Relaxed structures: Cd0.4375Mg0.5625Se0.3125Te0.6875/Cd0.4375Mg0.5625Se0.625Te0.375 on Zn0.625Cd0.375Te(001)

Each layer is strained to the substrate's lattice, and an alloy is one quasirandom cell.

Bulk Cd0.4375Mg0.5625Se0.3125Te0.6875, strained in its (001) plane (7 Cd, 9 Mg, 5 Se and 11 Te atoms), relaxed in r2SCAN+rVV10:
32
Lattice="8.8417 0 0 0 8.8417 0 0 0 12.8882" pbc="T T T"
Cd 0.031 0.003 0.648
Mg 4.415 0.138 0.643
Mg 8.735 4.445 0.701
Mg 4.524 4.335 0.819
Te 2.18 4.414 2.298
Se 6.658 4.448 2.271
Te 6.613 8.832 2.328
Te 2.254 0.008 2.36
Cd 6.647 2.322 3.924
Mg 6.626 6.49 3.866
Mg 2.204 2.237 3.976
Mg 2.21 6.605 3.98
Te 0.028 2.299 5.642
Te 4.402 2.286 5.644
Te 4.442 6.539 5.609
Te 8.817 6.542 5.603
Cd 0.011 8.836 7.216
Cd 4.424 8.821 7.246
Mg 0.136 4.426 7.41
Mg 4.283 4.427 7.413
Te 6.653 0.02 8.95
Se 2.2 4.435 8.949
Te 6.639 4.397 8.881
Te 2.201 8.809 8.987
Mg 2.076 6.477 10.523
Cd 2.205 2.292 10.587
Cd 6.697 6.606 10.586
Cd 6.644 2.234 10.656
Se 0.015 2.295 12.138
Se 4.415 2.286 12.138
Se 0.041 6.562 12.102
Te 4.357 6.6 12.116

Bulk Cd0.4375Mg0.5625Se0.625Te0.375, strained in its (001) plane (7 Cd, 9 Mg, 10 Se and 6 Te atoms), relaxed in r2SCAN+rVV10:
32
Lattice="8.8417 0 0 0 8.8417 0 0 0 12.1566" pbc="T T T"
Mg 4.395 4.413 0.456
Cd 4.342 0.019 0.642
Cd 8.838 4.401 0.575
Cd 0.107 0.016 0.664
Te 2.276 4.38 2.212
Te 6.542 4.37 2.195
Se 2.244 0.047 2.254
Te 6.624 0.026 2.261
Mg 2.347 2.093 3.811
Cd 2.317 6.715 3.783
Mg 6.495 2.218 3.931
Cd 6.522 6.594 3.903
Te 0.036 2.247 5.346
Se 4.383 2.172 5.409
Te 0.039 6.628 5.427
Se 4.378 6.661 5.489
Mg 4.313 4.397 6.787
Mg 4.418 0.02 6.9
Cd 8.816 0.046 7.073
Mg 0.137 4.413 7.052
Se 2.297 0.057 8.401
Se 2.293 4.364 8.408
Te 6.58 4.42 8.425
Se 6.524 0.005 8.451
Mg 2.237 2.199 9.837
Cd 2.231 6.645 9.818
Mg 6.605 2.095 9.948
Mg 6.605 6.749 9.946
Se 0.035 2.17 11.222
Se 4.384 2.211 11.272
Se 4.428 6.64 11.327
Se 8.835 6.667 11.282

A superlattice of the two layers (21 Cd, 27 Mg, 19 Se and 29 Te atoms), relaxed in r2SCAN:
96
Lattice="8.8417 0 0 0 8.8417 0 0 0 37.5673" pbc="T T T"
Mg 4.444 0.011 0.63
Mg 4.511 4.421 0.706
Cd 8.831 0.028 0.878
Mg 8.736 4.404 0.963
Te 2.274 4.424 2.346
Se 6.555 4.454 2.315
Te 2.325 8.838 2.403
Te 6.529 8.814 2.445
Mg 6.589 6.465 3.929
Mg 2.25 2.226 3.984
Cd 6.567 2.336 3.97
Mg 2.238 6.614 4.011
Te 0.027 2.304 5.584
Te 8.822 6.55 5.579
Te 4.369 2.302 5.715
Te 4.429 6.544 5.661
Cd 0.005 0.013 7.177
Mg 0.135 4.423 7.346
Cd 4.413 8.826 7.276
Mg 4.27 4.447 7.441
Te 6.653 4.396 8.829
Te 6.665 0.021 8.929
Se 2.171 4.45 8.911
Te 2.172 8.817 8.973
Cd 2.194 2.315 10.54
Mg 2.079 6.481 10.478
Cd 6.705 6.593 10.538
Cd 6.637 2.247 10.609
Se 0.049 6.528 12.037
Se 0.009 2.303 12.077
Se 4.407 2.287 12.077
Te 4.357 6.576 12.051
Mg 4.396 0.123 13.43
Cd 0.038 8.83 13.414
Mg 8.736 4.427 13.53
Mg 4.53 4.321 13.645
Te 2.243 0.01 15.131
Te 2.176 4.413 15.101
Se 6.666 4.44 15.079
Te 6.613 8.806 15.054
Mg 6.651 6.51 16.62
Mg 2.177 2.227 16.743
Cd 6.678 2.267 16.662
Mg 2.2 6.615 16.741
Te 4.413 2.253 18.327
Te 4.456 6.616 18.3
Te 0.017 2.212 18.421
Te 8.816 6.643 18.36
Cd 4.388 0.004 20.005
Mg 4.422 4.447 19.97
Cd 0.002 4.45 20.105
Cd 0.061 8.828 20.141
Se 2.276 0.036 21.64
Te 6.59 0.026 21.73
Te 2.3 4.386 21.696
Te 6.544 4.379 21.699
Mg 2.366 2.058 23.218
Cd 2.329 6.745 23.222
Mg 6.479 2.213 23.395
Cd 6.508 6.61 23.381
Te 0.049 2.231 24.731
Se 4.369 2.166 24.846
Te 0.048 6.624 24.851
Se 4.365 6.667 24.947
Mg 4.302 4.399 26.201
Mg 4.42 0.018 26.325
Mg 0.126 4.385 26.427
Cd 8.823 0.05 26.469
Se 6.532 0.017 27.833
Se 2.299 0.065 27.787
Se 2.273 4.353 27.782
Te 6.582 4.418 27.803
Mg 2.235 2.199 29.201
Cd 2.235 6.64 29.163
Mg 6.614 2.098 29.314
Mg 6.622 6.758 29.292
Se 0.042 2.166 30.559
Se 4.384 2.214 30.601
Se 0 6.682 30.617
Se 4.439 6.651 30.653
Mg 4.414 4.421 31.902
Cd 0.01 4.408 32.032
Cd 4.314 0.027 32.124
Cd 0.131 0.022 32.159
Te 2.296 4.373 33.642
Te 6.551 4.363 33.618
Te 6.621 0.046 33.696
Se 2.246 0.047 33.78
Mg 2.347 2.136 35.278
Cd 6.531 6.601 35.286
Cd 2.318 6.663 35.253
Mg 6.505 2.227 35.35
Se 4.418 2.227 36.838
Te 0.013 2.273 36.783
Te 0.006 6.582 36.847
Se 4.424 6.621 36.898
